Relaxed structures: Pm-3m LaPd3(100) on Fm-3m YSe(100)

1 cell of LaPd3(100) on 1 of YSe(100), with [001] along [011]; the film is strained by −3.0% and −3.0% in the plane and +2.8% along its normal. The learned potential PET-MAD placed the film on the substrate, for up to three pairs of terminations. DFT then relaxed up to 6 Å on each side of the interface, with the rest of the substrate held and the rest of the film rigid, and the same atoms of each slab alone.

The interface (3 La, 9 Pd, 5 Se and 5 Y atoms), relaxed in r2SCAN+rVV10:
22
Lattice="4.0599 0 0 0 4.0599 0 0 0 40.32" pbc="T T F"
Se 2.03 2.028 7.458
Y 0 4.057 7.855
Y 2.03 2.024 10.432
Se 4.059 4.055 10.578
Y 0 0 13.37
Se 2.03 2.03 13.37
Y 2.029 2.035 16.195
Se 4.058 0.005 16.323
Se 2.027 2.04 19.012
Y 4.057 0.011 19.9
Pd 2.024 0.018 21.935
Pd 4.054 2.047 21.935
Pd 4.054 0.019 24.055
La 2.024 2.049 24.105
Pd 2.023 0.019 26.241
Pd 4.053 2.049 26.241
Pd 4.052 0.02 28.393
La 2.023 2.05 28.387
Pd 2.026 0.019 30.566
Pd 4.055 2.048 30.567
Pd 4.054 0.017 32.46
La 2.022 2.051 32.867

The strained slab of Pm-3m LaPd3(100) alone (3 La and 9 Pd atoms), relaxed in r2SCAN+rVV10:
12
Lattice="4.0599 0 0 0 4.0599 0 0 0 24" pbc="T T F"
Pd 2.022 0.024 6.581
Pd 4.052 2.054 6.581
La 2.023 2.054 8.601
Pd 4.053 0.025 8.699
Pd 2.023 0.025 10.805
Pd 4.053 2.055 10.804
Pd 4.054 0.026 12.927
La 2.024 2.055 12.921
Pd 2.027 0.025 15.1
Pd 4.057 2.054 15.101
Pd 4.055 0.022 16.994
La 2.024 2.057 17.402

The interface (3 La, 9 Pd, 5 Se and 5 Y atoms), relaxed in r2SCAN+rVV10:
22
Lattice="4.0599 0 0 0 4.0599 0 0 0 38.4" pbc="T T F"
Se 2.03 2.028 6.532
Y 0 4.057 6.93
Y 2.03 2.024 9.507
Se 4.059 4.055 9.652
Y 0 0 12.444
Se 2.03 2.03 12.444
Y 2.031 2.035 15.283
Se 0.001 0.005 15.373
Se 2.033 2.04 18.106
Y 0.002 0.01 18.319
La 2.032 2.045 21.183
Pd 0.002 0.015 21.39
Pd 2.031 0.014 23.399
Pd 0.002 2.045 23.399
Pd 0.001 0.015 25.53
La 2.031 2.046 25.542
Pd 2.032 0.016 27.661
Pd 0 2.046 27.662
Pd 4.059 0.015 29.775
La 2.029 2.044 29.871
Pd 2.027 0.014 31.872
Pd 4.057 2.043 31.873

The strained slab of Pm-3m LaPd3(100) alone (3 La and 9 Pd atoms), relaxed in r2SCAN+rVV10:
12
Lattice="4.0599 0 0 0 4.0599 0 0 0 24" pbc="T T F"
La 2.025 2.047 6.623
Pd 4.056 0.017 7.071
Pd 2.026 0.017 8.925
Pd 4.056 2.047 8.925
Pd 4.057 0.018 11.066
La 2.027 2.047 11.065
Pd 2.028 0.018 13.19
Pd 4.057 2.049 13.191
Pd 4.055 0.018 15.304
La 2.026 2.047 15.4
Pd 2.024 0.016 17.401
Pd 4.054 2.046 17.401
